Relaxed structures: P-4m2 CdZnTe2(100) [zincblende (110)] on P-4m2 InGaSb2(100) [zincblende (110)]

1 cell of CdZnTe2(100) on 1 of InGaSb2(100), with [010] along [010]; the film is strained by +0.3% and +0.1% in the plane and +0.0% along its normal. The learned potential PET-MAD placed the film on the substrate, for up to three pairs of terminations. DFT then relaxed up to 6 Å on each side of the interface, with the rest of the substrate held and the rest of the film rigid, and the same atoms of each slab alone.

The strained slab of P-4m2 CdZnTe2(100) [zincblende (110)] alone (5 Cd, 10 Te and 5 Zn atoms), relaxed in r2SCAN+rVV10:
20
Lattice="4.4447 0 0 0 6.3882 0 0 0 33.6" pbc="T T F"
Te 2.178 4.704 6.652
Zn 4.398 5.828 7.454
Cd 2.18 3.112 8.97
Te 4.401 1.377 9.183
Te 2.179 4.782 11.283
Zn 4.401 6.246 11.362
Te 4.403 1.358 13.53
Cd 2.181 3.082 13.528
Te 2.182 4.816 15.743
Zn 4.406 6.277 15.744
Te 4.403 1.358 17.958
Cd 2.181 3.082 17.957
Te 2.182 4.816 20.172
Zn 4.406 6.277 20.173
Te 4.403 1.358 22.387
Cd 2.181 3.082 22.386
Te 2.176 4.835 24.588
Zn 4.401 6.315 24.648
Cd 2.173 2.622 26.229
Te 4.396 1.176 26.948

The interface (5 Cd, 5 Ga, 5 In, 10 Sb, 10 Te and 5 Zn atoms), relaxed in r2SCAN+rVV10:
40
Lattice="4.4447 0 0 0 6.3882 0 0 0 56" pbc="T T F"
Sb 4.442 1.559 6.725
Ga 2.219 2.757 7.585
In 0.003 0.079 9.158
Sb 2.222 4.736 9.318
Sb 0 1.708 11.485
Ga 2.222 3.194 11.485
In 0 0 13.708
Sb 2.222 4.681 13.708
Sb 0 1.708 15.93
Ga 2.222 3.194 15.93
In 0 0 18.152
Sb 2.222 4.681 18.152
Sb 0 1.708 20.375
Ga 2.222 3.194 20.375
In 4.441 0.006 22.602
Sb 2.219 4.688 22.588
Sb 4.439 1.729 24.819
Ga 2.216 3.219 24.815
In 4.438 6.317 26.958
Sb 2.216 4.635 27.064
Zn 2.213 3.105 29.192
Te 4.436 1.603 29.264
Te 2.217 4.506 31.462
Cd 4.44 6.218 31.458
Te 4.439 1.576 33.66
Zn 2.216 3.035 33.669
Te 2.219 4.512 35.874
Cd 4.441 6.236 35.873
Te 4.442 1.582 38.088
Zn 2.221 3.043 38.089
Te 2.219 4.512 40.303
Cd 4.441 6.236 40.301
Te 4.442 1.582 42.517
Zn 2.221 3.043 42.518
Te 2.219 4.512 44.732
Cd 4.441 6.236 44.73
Te 4.436 1.601 46.933
Zn 2.216 3.081 46.993
Cd 4.433 5.776 48.574
Te 2.211 4.331 49.292

The interface (5 Cd, 5 Ga, 5 In, 10 Sb, 10 Te and 5 Zn atoms), relaxed in r2SCAN+rVV10:
40
Lattice="4.4447 0 0 0 6.3882 0 0 0 56" pbc="T T F"
Sb 4.442 1.559 6.609
Ga 2.219 2.757 7.47
In 0.003 0.079 9.042
Sb 2.222 4.736 9.202
Sb 0 1.708 11.37
Ga 2.222 3.194 11.37
In 0 0 13.592
Sb 2.222 4.681 13.592
Sb 0 1.708 15.815
Ga 2.222 3.194 15.815
In 0 0 18.037
Sb 2.222 4.681 18.037
Sb 0 1.708 20.259
Ga 2.222 3.194 20.259
Sb 2.221 4.705 22.446
In 4.444 0.027 22.512
Sb 0.001 1.745 24.736
Ga 2.222 3.231 24.654
Sb 2.224 4.67 26.853
In 0.001 6.336 26.897
Cd 2.224 3.108 29.137
Te 0.002 1.367 29.367
Te 2.232 4.752 31.44
Zn 0.009 6.194 31.521
Te 0.013 1.31 33.685
Cd 2.237 3.03 33.665
Te 2.237 4.751 35.877
Zn 0.016 6.212 35.878
Te 0.014 1.293 38.092
Cd 2.236 3.017 38.09
Te 2.237 4.751 40.306
Zn 0.016 6.212 40.306
Te 0.014 1.293 42.521
Cd 2.236 3.017 42.519
Te 2.237 4.751 44.734
Zn 0.016 6.212 44.735
Te 0.014 1.358 46.888
Cd 2.239 3.103 47.054
Zn 0.008 5.8 48.604
Te 2.233 4.677 49.391

The strained slab of P-4m2 CdZnTe2(100) [zincblende (110)] alone (5 Cd, 10 Te and 5 Zn atoms), relaxed in r2SCAN+rVV10:
20
Lattice="4.4447 0 0 0 6.3882 0 0 0 33.6" pbc="T T F"
Te 0.013 1.082 6.657
Cd 2.236 2.526 7.385
Te 2.236 4.738 9.028
Zn 0.014 6.214 8.95
Te 0.017 1.27 11.206
Cd 2.242 2.998 11.253
Te 2.237 4.751 13.429
Zn 0.016 6.212 13.43
Te 0.014 1.293 15.644
Cd 2.236 3.017 15.643
Te 2.237 4.751 17.858
Zn 0.016 6.212 17.859
Te 0.014 1.293 20.073
Cd 2.236 3.017 20.071
Te 2.237 4.751 22.287
Zn 0.016 6.212 22.288
Te 0.014 1.358 24.44
Cd 2.239 3.103 24.606
Zn 0.008 5.8 26.156
Te 2.233 4.677 26.943
